Relaxed structures from a DFT study of an adlayer of CH3 on W(110)

They can include metastable forms and reference structures, such as a clean host or a free molecule. Learned potentials proposed many of the starting structures, and made any amorphous part.

A slab (C14H42W64), relaxed in rev-vdW-DF2 with the first 32 atoms held:
120
Lattice="10.9878 0 0 -3.6626 10.3594 0 0 0 22.5" pbc="T T F"
W 0 0 6
W 2.747 0 6
W 5.494 0 6
W 8.241 0 6
W -0.916 2.59 6
W 1.831 2.59 6
W 4.578 2.59 6
W 7.325 2.59 6
W -1.831 5.18 6
W 0.916 5.18 6
W 3.663 5.18 6
W 6.41 5.18 6
W -2.747 7.769 6
W 0 7.769 6
W 2.747 7.769 6
W 5.494 7.769 6
W 0.916 1.295 8.243
W 3.663 1.295 8.243
W 6.41 1.295 8.243
W 9.156 1.295 8.243
W 0 3.885 8.243
W 2.747 3.885 8.243
W 5.494 3.885 8.243
W 8.241 3.885 8.243
W -0.916 6.475 8.243
W 1.831 6.475 8.243
W 4.578 6.475 8.243
W 7.325 6.475 8.243
W -1.831 9.064 8.243
W 0.916 9.064 8.243
W 3.663 9.064 8.243
W 6.41 9.064 8.243
W 5.495 7.791 10.44
W 2.73 0.012 10.481
W 5.511 0.014 10.508
W -0.902 2.558 10.491
W 1.832 2.596 10.495
W 4.563 2.598 10.508
W 7.309 2.588 10.474
W -1.821 5.186 10.464
W 0.906 5.186 10.502
W 3.654 5.174 10.462
W 6.421 5.179 10.457
W -2.737 7.755 10.506
W 0 7.768 10.471
W 2.748 7.79 10.479
W 4.565 10.339 10.533
W 7.326 10.345 10.465
W 8.221 3.83 12.535
W 4.591 6.491 12.476
W 9.117 1.211 12.647
W 0.915 9.108 12.595
W 0.914 1.23 12.689
W 6.367 1.339 12.729
W 3.67 1.361 12.739
W 1.849 6.494 12.695
W 7.332 6.51 12.716
W 6.431 8.988 12.695
W -0.008 3.785 12.766
W 2.773 3.995 12.794
W 5.493 4.026 12.807
W -0.906 6.46 12.751
W -1.748 9.036 12.784
W 3.498 9.097 13.277
C 10.379 0.362 14.276
C 7.972 2.333 14.311
C 3.571 7.024 14.322
C 2.141 1.538 14.498
H 3.075 2.169 14.45
H 8.21 3.416 14.515
H 7.656 5.439 14.475
C 8.685 5.89 14.463
H 4.499 6.387 14.457
H 0.648 9.006 14.544
H 0.427 0.703 14.558
C 4.929 1.354 14.616
C 0.301 6.397 14.594
C 6.579 7.683 14.639
H 6.831 9.654 14.579
H -1.719 5.005 14.699
H 1.41 6.44 14.679
H 5.945 0.944 14.794
H 7.021 2.246 14.845
H 6.352 6.625 14.826
H 3.884 8.026 14.802
C 1.764 8.972 14.77
H 8.689 1.853 14.982
H 1.542 2.309 14.979
C -0.25 3.416 15.015
H 5.663 8.148 15.002
C -1.632 9.015 15.038
H 4.323 0.598 15.117
H 9.81 0.748 15.128
C 2.862 4.307 15.05
C 5.813 4.312 15.074
H 2.335 0.757 15.231
H 4.832 2.274 15.183
H 0.097 5.51 15.189
H 2.981 6.638 15.159
H -0.027 7.271 15.164
H -0.383 2.368 15.292
H 3.675 4.962 15.339
H -2.269 6.544 15.341
H 7.393 7.946 15.316
H 5.541 5.317 15.432
H 1.83 8.066 15.368
H 6.832 4.171 15.463
H 1.949 4.759 15.45
H -1.658 8.016 15.478
H -0.729 9.475 15.47
H -2.465 9.556 15.512
C 4.13 9.714 15.525
H 1.846 9.776 15.495
H 0.641 3.74 15.564
H -1.078 3.91 15.55
H 7.406 0.358 15.746
H 3.029 3.41 15.663
H 5.195 3.671 15.715
H 5.192 9.726 15.79
H 3.656 9.059 16.276

A slab (C16H48W64), relaxed in rev-vdW-DF2 with the first 32 atoms held:
128
Lattice="10.9878 0 0 -3.6626 10.3594 0 0 0 22.5" pbc="T T F"
W 0 0 6
W 2.747 0 6
W 5.494 0 6
W 8.241 0 6
W -0.916 2.59 6
W 1.831 2.59 6
W 4.578 2.59 6
W 7.325 2.59 6
W -1.831 5.18 6
W 0.916 5.18 6
W 3.663 5.18 6
W 6.41 5.18 6
W -2.747 7.769 6
W 0 7.769 6
W 2.747 7.769 6
W 5.494 7.769 6
W 0.916 1.295 8.243
W 3.663 1.295 8.243
W 6.41 1.295 8.243
W 9.156 1.295 8.243
W 0 3.885 8.243
W 2.747 3.885 8.243
W 5.494 3.885 8.243
W 8.241 3.885 8.243
W -0.916 6.475 8.243
W 1.831 6.475 8.243
W 4.578 6.475 8.243
W 7.325 6.475 8.243
W -1.831 9.064 8.243
W 0.916 9.064 8.243
W 3.663 9.064 8.243
W 6.41 9.064 8.243
W -0.005 0.016 10.498
W 2.739 0.026 10.488
W 5.489 0.016 10.498
W 8.233 0.026 10.488
W 1.836 2.567 10.48
W 4.584 2.568 10.477
W 7.33 2.567 10.48
W 10.078 2.568 10.477
W -1.839 5.205 10.487
W 0.91 5.196 10.498
W 3.655 5.205 10.487
W 6.404 5.196 10.498
W 0.006 7.748 10.477
W 2.752 7.746 10.48
W 5.5 7.748 10.477
W 8.246 7.747 10.48
W -0.05 3.86 12.568
W 2.781 3.878 12.604
W 5.443 3.86 12.568
W 8.275 3.878 12.605
W 0.865 9.039 12.568
W 6.359 9.039 12.568
W -1.796 9.058 12.604
W 3.698 9.058 12.604
W 3.719 1.265 12.913
W 9.212 1.266 12.913
W -0.86 6.445 12.913
W 4.634 6.445 12.914
W 1.763 6.502 12.95
W 0.847 1.323 12.95
W 6.341 1.323 12.95
W 7.257 6.502 12.95
H 1.461 4.339 13.948
H 6.953 4.339 13.948
H -3.119 9.518 13.948
H 2.375 9.518 13.948
H 2.139 2.466 14.135
H 7.634 2.468 14.135
H -2.438 7.647 14.135
H 3.054 7.646 14.135
C 1.205 3.161 14.164
C 6.699 3.16 14.164
C -1.213 4.586 14.227
C 4.281 4.584 14.227
C 2.121 8.34 14.164
C 7.615 8.339 14.164
C -0.297 9.765 14.226
C 5.197 9.764 14.227
H 3.283 4.183 14.538
H 8.776 4.186 14.538
H -1.297 9.369 14.538
H 4.197 9.366 14.538
H 3.219 0.511 14.582
H 8.71 0.51 14.582
H -1.364 5.69 14.581
H 4.127 5.688 14.58
H -0.615 4.257 15.085
H 4.878 4.256 15.086
H 0.3 9.433 15.084
H 5.793 9.433 15.085
C 0.804 0.721 15.232
C 6.298 0.72 15.232
H 1.002 3.261 15.235
H 6.496 3.26 15.235
C 1.721 5.899 15.232
C 7.215 5.9 15.233
H 1.918 8.439 15.235
H 7.412 8.439 15.235
C 3.698 1.99 15.356
C 9.193 1.99 15.355
H -0.833 2.484 15.429
H 4.661 2.481 15.43
C -0.878 7.171 15.354
C 4.615 7.17 15.353
H 0.087 7.658 15.428
H 5.58 7.659 15.427
H 5.392 0.171 15.505
H 10.888 0.17 15.506
H 0.812 5.355 15.505
H 6.307 5.354 15.507
H 1.639 0.118 15.608
H 7.131 0.115 15.608
H 2.551 5.288 15.607
H 8.047 5.292 15.609
H 2.924 2.675 15.716
H 8.418 2.675 15.716
H -1.649 7.86 15.715
H 3.843 7.858 15.714
H 0.798 1.6 15.885
H 6.293 1.599 15.885
H 1.722 6.777 15.885
H 7.213 6.779 15.886
H 3.715 1.162 16.081
H 9.212 1.162 16.079
H -0.864 6.342 16.079
H 4.63 6.342 16.078

A slab (C16H48W64), relaxed in rev-vdW-DF2 with the first 32 atoms held:
128
Lattice="10.9878 0 0 -3.6626 10.3594 0 0 0 22.5" pbc="T T F"
W 0 0 6
W 2.747 0 6
W 5.494 0 6
W 8.241 0 6
W -0.916 2.59 6
W 1.831 2.59 6
W 4.578 2.59 6
W 7.325 2.59 6
W -1.831 5.18 6
W 0.916 5.18 6
W 3.663 5.18 6
W 6.41 5.18 6
W -2.747 7.769 6
W 0 7.769 6
W 2.747 7.769 6
W 5.494 7.769 6
W 0.916 1.295 8.243
W 3.663 1.295 8.243
W 6.41 1.295 8.243
W 9.156 1.295 8.243
W 0 3.885 8.243
W 2.747 3.885 8.243
W 5.494 3.885 8.243
W 8.241 3.885 8.243
W -0.916 6.475 8.243
W 1.831 6.475 8.243
W 4.578 6.475 8.243
W 7.325 6.475 8.243
W -1.831 9.064 8.243
W 0.916 9.064 8.243
W 3.663 9.064 8.243
W 6.41 9.064 8.243
W 10.97 0.011 10.422
W 1.829 2.583 10.427
W 4.55 2.601 10.477
W 7.328 2.595 10.48
W 10.058 2.564 10.471
W 0.934 5.187 10.472
W 3.686 5.189 10.497
W 6.387 5.202 10.532
W 9.14 5.212 10.47
W 0.042 7.78 10.481
W 2.748 7.764 10.527
W 5.495 7.752 10.532
W 8.229 7.772 10.462
W -0.902 10.343 10.473
W 1.844 10.338 10.504
W 4.591 10.352 10.52
W 0.842 1.233 12.637
W 3.613 1.282 12.617
W 6.361 1.317 12.602
W -0.058 3.826 12.551
W 2.699 3.849 12.646
W 8.284 3.886 12.594
W -0.892 6.553 12.618
W -1.752 9.031 12.561
W 6.517 9.128 12.624
W 1.771 6.443 12.71
W 3.642 8.965 12.784
W 5.539 3.821 12.895
W 4.555 6.478 12.942
W 7.431 6.58 12.937
W 0.9 9.144 13.236
W 9.006 1.29 13.416
H 7.317 0.306 13.733
C 2.291 2.231 14.064
H 8.167 5.019 14.133
C 9.621 3.187 14.231
C 5.2 9.595 14.19
C 4.958 0.857 14.333
H 1.169 2.271 14.308
C 7.076 4.574 14.264
C 2.869 5.429 14.295
H 6.407 5.512 14.311
H 5.903 8.644 14.272
C -2.944 9.88 14.286
H 5.964 1.383 14.523
H -0.261 3.389 14.459
H 2.624 4.314 14.525
H 3.982 5.373 14.5
C 0.25 6.063 14.563
H 3.53 8.189 14.608
H -1.93 9.486 14.557
H 0.728 0.579 14.661
H -0.86 6.142 14.7
C 2.49 8.588 14.815
H 1.529 10.233 14.793
H 0.484 5.066 14.962
H 7.396 9.416 15.036
H 4.339 1.314 15.108
H 2.658 2.102 15.094
C 8.092 7.01 15.114
H 9.219 3.548 15.191
C 4.978 3.565 15.158
H 2.496 5.849 15.237
H -2.081 7.714 15.241
H 7.161 4.305 15.327
H 0.628 6.803 15.272
C 5.022 6.826 15.321
H 2.097 7.706 15.325
H 4.952 9.597 15.253
H 3.997 3.146 15.393
C -0.056 9.14 15.409
C 8.337 1.417 15.568
H 5.733 2.903 15.605
H 7.231 7.442 15.635
H 5.473 7.78 15.597
H 2.67 9.34 15.605
H -0.668 10.034 15.6
H 5.047 4.485 15.747
H 8.365 6.118 15.704
H -0.651 8.26 15.664
H 7.903 2.391 15.839
H 5.655 6.077 15.813
H 7.618 0.649 15.897
H 4.065 6.794 15.86
H 9.247 1.285 16.184
H 0.735 9.174 16.174
H 0.454 2.506 16.762
H 0.942 0.827 17.17
C 0.979 1.876 17.492
H 1.106 5.254 17.521
H 2.025 2.199 17.571
H 2.86 4.877 17.578
H 2.287 6.537 17.94
C 2.054 5.468 18.031
H 0.491 1.975 18.468
H 1.962 5.205 19.092
